Relaxed surfaces of ThMn2B2 (I4/mmm)

Miller indices refer to the conventional cell with roughly a = 3.7 Å, c = 9.8 Å. A slab's termination, or an adsorbate's site, needn't be the most stable one. Unless it was free, the lattice is the bulk crystal's, which may come from another functional.

A (001) slab (6 B, 6 Mn and 3 Th atoms), relaxed in r2SCAN with the first 5 atoms held:
15
Lattice="3.8068 0 0 0 3.8068 0 0 0 28.7902" pbc="T T F"
Th 1.903 1.903 12.527
B 0 0 13.507
Mn 1.903 0 14.885
Mn 0 1.903 14.885
B 1.903 1.903 16.263
Th 0 0 7.883
B 1.903 1.903 8.919
Mn 1.903 0 10.181
Mn 0 1.903 10.18
B 0 0 11.541
Th 0 0 17.271
B 1.903 1.903 18.302
Mn 1.903 0 19.613
Mn 0 1.903 19.614
B 0 0 20.246

A (001) slab (12 B, 12 Mn and 6 Th atoms), relaxed in r2SCAN:
30
Lattice="5.3836 0 0 0 5.3836 0 0 0 29.7703" pbc="T T F"
Th 0 0 8.096
B 2.692 0 9.171
B 0 2.692 9.175
Mn 1.407 1.409 10.139
Mn 3.976 1.409 10.139
Mn 1.407 3.975 10.139
Mn 3.976 3.975 10.139
B 0 0 11.118
B 2.692 2.692 11.441
Th 2.692 0 12.459
Th 0 2.692 12.484
B 2.692 2.692 13.536
B 0 0 13.766
Mn 1.38 1.346 14.885
Mn 4.004 1.346 14.885
Mn 1.38 4.038 14.885
Mn 4.004 4.038 14.885
B 0 2.692 16.004
B 2.692 0 16.235
Th 0 0 17.286
Th 2.692 2.692 17.311
B 2.692 0 18.329
B 0 2.692 18.652
Mn 1.407 1.283 19.632
Mn 3.976 1.283 19.632
Mn 1.407 4.1 19.632
Mn 3.976 4.1 19.632
B 0 0 20.596
B 2.692 2.692 20.599
Th 0 2.692 21.674

A (103) slab (10 B, 10 Mn and 5 Th atoms), relaxed in r2SCAN:
25
Lattice="3.8068 0 0 -1.9034 7.4064 0 0 0 26.5297" pbc="T T F"
Mn 1.903 1.425 7.843
Th 1.903 4.536 8.354
B 0 6.709 8.425
B 0 2.39 8.883
Mn 0 0.032 9.069
B 0 3.632 10.227
Mn 0 5.879 10.36
Th 1.903 1.505 10.843
B 1.903 6.82 11.31
Mn 1.903 4.493 11.404
Mn 0 3.038 12.636
B 0 0.713 12.836
Th 0 6.006 13.262
B 1.903 3.892 13.688
Mn 1.904 1.566 13.889
Mn 0 0.111 15.12
B 1.903 5.191 15.214
Th 0 3.1 15.68
Mn 0 6.132 16.164
B 1.904 0.973 16.297
Mn 1.904 4.573 17.455
B 1.904 2.215 17.641
B 0.001 5.302 18.099
Th 0 0.068 18.17
Mn 0 3.18 18.682

A (105) slab (14 B, 14 Mn and 7 Th atoms, net moment 0.8 μB), relaxed in r2SCAN with the first 12 atoms held:
35
Lattice="3.8068 0 0 -1.9034 10.6218 0 0 0 27.4204" pbc="T T F"
B 0 5.941 11.224
Mn 0 8.258 11.614
Mn 1.903 6.553 12.459
B 1.903 8.87 12.849
Th 1.903 0.389 12.881
B 0 2.53 12.914
Mn 0 4.847 13.304
Mn 1.903 3.142 14.149
B 1.903 5.459 14.539
Th 0 7.6 14.572
B 1.903 9.741 14.605
Mn 0 1.436 14.995
Th 0 0.158 7.932
B 1.903 2.078 8.295
Mn 1.903 4.302 8.303
Mn 0 2.733 9.148
Th 1.903 7.18 9.442
B 0 5.036 9.518
B 0 9.413 9.661
Mn 1.903 0.946 10.099
Mn 1.903 9.922 10.798
B 0 1.634 11.185
Th 1.903 3.773 11.211
Mn 0 10.457 15.703
B 1.903 1.981 16.334
Th 0 4.195 16.271
B 1.903 6.368 16.363
Mn 1.903 8.663 16.62
B 0 9.203 17.379
Mn 0 7.056 17.577
B 1.903 2.853 17.94
Th 0 0.642 17.958
Mn 1.903 5.16 18.367
B 0 5.444 18.9
Mn 0 3.367 19.214

A (116) slab (16 B, 16 Mn and 8 Th atoms), relaxed in r2SCAN:
40
Lattice="5.3836 0 0 0 9.3521 0 0 0 26.1461" pbc="T T F"
Th 0.002 0.035 8.327
B 0.002 2.904 8.34
Mn 1.321 4.596 8.352
Mn 4.066 4.596 8.351
B 0.002 6.406 8.961
B 2.694 0.491 9.363
Th 2.694 6.95 9.572
Mn 1.449 2.26 9.654
Mn 3.938 2.26 9.653
B 2.694 4.112 10.188
B 0.002 7.485 10.37
Mn 1.316 9.252 10.967
Mn 4.071 9.252 10.966
Th 0.002 4.556 11.085
B 0.002 1.622 11.17
B 2.694 5.201 11.847
Th 2.694 2.329 12.399
Mn 1.315 7.037 12.354
Mn 4.073 7.037 12.353
B 2.694 8.758 12.558
B 0.002 3.137 13.588
Th 0.002 0.214 13.747
Mn 1.381 4.858 13.793
Mn 4.007 4.858 13.793
B 0.002 6.693 14.299
B 2.694 0.921 14.976
Th 2.694 7.339 15.061
Mn 1.379 2.643 15.18
Mn 4.008 2.643 15.18
B 2.694 4.409 15.776
B 0.002 7.783 15.958
Mn 1.247 0.283 16.493
Mn 4.141 0.283 16.493
Th 0.002 4.945 16.574
B 0.002 2.052 16.783
B 2.694 5.489 17.185
Th 2.694 2.508 17.819
Mn 1.374 7.299 17.795
Mn 4.013 7.299 17.795
B 2.694 8.99 17.806
